Relaxed structures from a DFT study of CH3N(CH2)CHCN(CH3)CH3 adsorbed on Co(0001)

They can include metastable forms and reference structures, such as a clean host or a free molecule. Learned potentials proposed many of the starting structures, and made any amorphous part.

A slab (C6Co64H12N2, net moment 102.5 μB), relaxed in rev-vdW-DF2 with the first 32 atoms held:
84
Lattice="9.913 0 0 -4.9565 8.5849 0 0 0 22.5" pbc="T T F"
Co 0 1.431 6
Co 2.478 1.431 6
Co 4.957 1.431 6
Co 7.435 1.431 6
Co -1.239 3.577 6
Co 1.239 3.577 6
Co 3.717 3.577 6
Co 6.196 3.577 6
Co -2.478 5.723 6
Co 0 5.723 6
Co 2.478 5.723 6
Co 4.957 5.723 6
Co -3.717 7.87 6
Co -1.239 7.87 6
Co 1.239 7.87 6
Co 3.717 7.87 6
Co 1.239 0.715 8.001
Co 3.717 0.715 8.001
Co 6.196 0.715 8.001
Co 8.674 0.715 8.001
Co 0 2.862 8.001
Co 2.478 2.862 8.001
Co 4.957 2.862 8.001
Co 7.435 2.862 8.001
Co -1.239 5.008 8.001
Co 1.239 5.008 8.001
Co 3.717 5.008 8.001
Co 6.196 5.008 8.001
Co -2.478 7.154 8.001
Co 0 7.154 8.001
Co 2.478 7.154 8.001
Co 4.957 7.154 8.001
Co -0.013 1.424 10.035
Co 2.487 1.435 10.043
Co -1.236 3.575 10.028
Co 1.256 3.576 10.041
Co 3.72 3.569 10.037
Co 6.206 3.558 10.038
Co -2.47 5.719 10.031
Co 0.005 5.721 10.035
Co 2.479 5.721 10.021
Co 4.963 5.716 10.023
Co -3.708 7.861 10.02
Co -1.229 7.868 10.031
Co 1.24 7.882 10.031
Co 3.722 7.882 10.042
Co 4.968 1.425 10.069
Co 7.443 1.425 10.078
Co 1.217 0.685 11.935
Co 0.025 2.881 11.939
Co 3.712 5.037 11.949
Co 2.472 7.133 11.943
Co 3.652 0.712 12.016
Co 2.483 2.834 12.033
Co 4.956 2.915 11.989
Co 7.462 2.902 12.049
Co -1.233 5.013 11.977
Co 1.243 5.012 11.976
Co 6.207 5.018 11.961
Co -2.476 7.145 11.967
Co 4.969 7.138 11.959
Co -0.006 7.154 11.966
Co 6.176 0.687 12.067
Co 8.708 0.695 12.078
C 7.224 1.695 13.543
C 3.551 1.921 13.72
N 4.908 2.451 13.918
C 5.907 1.388 13.981
N 8.37 0.994 14.109
H 3.421 0.932 14.216
H 2.802 2.613 14.16
H -0.445 2.802 14.257
H 2.439 7.723 14.416
H 5.698 0.654 14.776
C -0.622 1.886 14.842
H 4.309 4.257 14.825
H 6.055 3.884 14.94
C 3.139 8.392 14.94
H 0.33 1.361 15.009
C 5.045 3.456 14.989
H 4.084 7.854 15.098
H -1.067 2.171 15.816
H 7.671 0.1 15.919
H 4.877 2.982 15.974

A slab (C6Co64H12N2, net moment 102.1 μB), relaxed in rev-vdW-DF2 with the first 32 atoms held:
84
Lattice="9.913 0 0 -4.9565 8.5849 0 0 0 22.5" pbc="T T F"
Co 0 1.431 6
Co 2.478 1.431 6
Co 4.957 1.431 6
Co 7.435 1.431 6
Co -1.239 3.577 6
Co 1.239 3.577 6
Co 3.717 3.577 6
Co 6.196 3.577 6
Co -2.478 5.723 6
Co 0 5.723 6
Co 2.478 5.723 6
Co 4.957 5.723 6
Co -3.717 7.87 6
Co -1.239 7.87 6
Co 1.239 7.87 6
Co 3.717 7.87 6
Co 1.239 0.715 8.001
Co 3.717 0.715 8.001
Co 6.196 0.715 8.001
Co 8.674 0.715 8.001
Co 0 2.862 8.001
Co 2.478 2.862 8.001
Co 4.957 2.862 8.001
Co 7.435 2.862 8.001
Co -1.239 5.008 8.001
Co 1.239 5.008 8.001
Co 3.717 5.008 8.001
Co 6.196 5.008 8.001
Co -2.478 7.154 8.001
Co 0 7.154 8.001
Co 2.478 7.154 8.001
Co 4.957 7.154 8.001
Co -0.002 1.422 10.023
Co 2.489 1.427 10.018
Co 4.965 1.421 10.029
Co 7.434 1.431 10.035
Co -1.24 3.569 10.029
Co 1.24 3.57 10.021
Co 3.728 3.584 10.029
Co 6.202 3.593 10.045
Co -0.004 5.724 10.019
Co -3.699 7.858 10.042
Co -1.243 7.854 10.044
Co 1.255 7.859 10.045
Co 3.702 7.858 10.029
Co -2.496 5.725 10.07
Co 2.489 5.732 10.051
Co 4.956 5.723 10.065
Co 1.24 0.755 11.942
Co 2.47 2.841 11.942
Co 1.2 4.987 11.94
Co 3.736 0.717 11.956
Co 6.216 0.693 11.981
Co 8.672 0.726 11.964
Co 4.969 2.821 11.957
Co -0.007 2.855 11.972
Co 7.434 2.862 11.98
Co -1.234 4.979 11.952
Co 3.663 4.957 12.017
Co 0.031 7.145 11.96
Co 4.99 7.244 11.991
Co 6.142 4.977 12.107
Co 2.534 7.116 12.112
Co -2.428 7.162 12.073
C 5.903 6.464 13.488
N 3.822 5.195 13.975
C 5.272 5.295 13.997
C 3.037 6.446 13.956
N -2.818 7.026 14.107
H 1.227 0.347 14.273
H -1.842 5.17 14.397
H 2.07 6.242 14.438
H 3.571 7.254 14.477
H 3.851 3.222 14.72
H 2.244 3.996 14.688
H 5.714 4.679 14.79
C 3.31 4.163 14.895
C -2.005 6.118 14.934
C -3.079 8.266 14.861
H 2.832 0.19 15.061
H -1.031 6.592 15.12
H -3.586 8.029 15.817
H 3.446 4.495 15.941
H -2.501 5.917 15.903
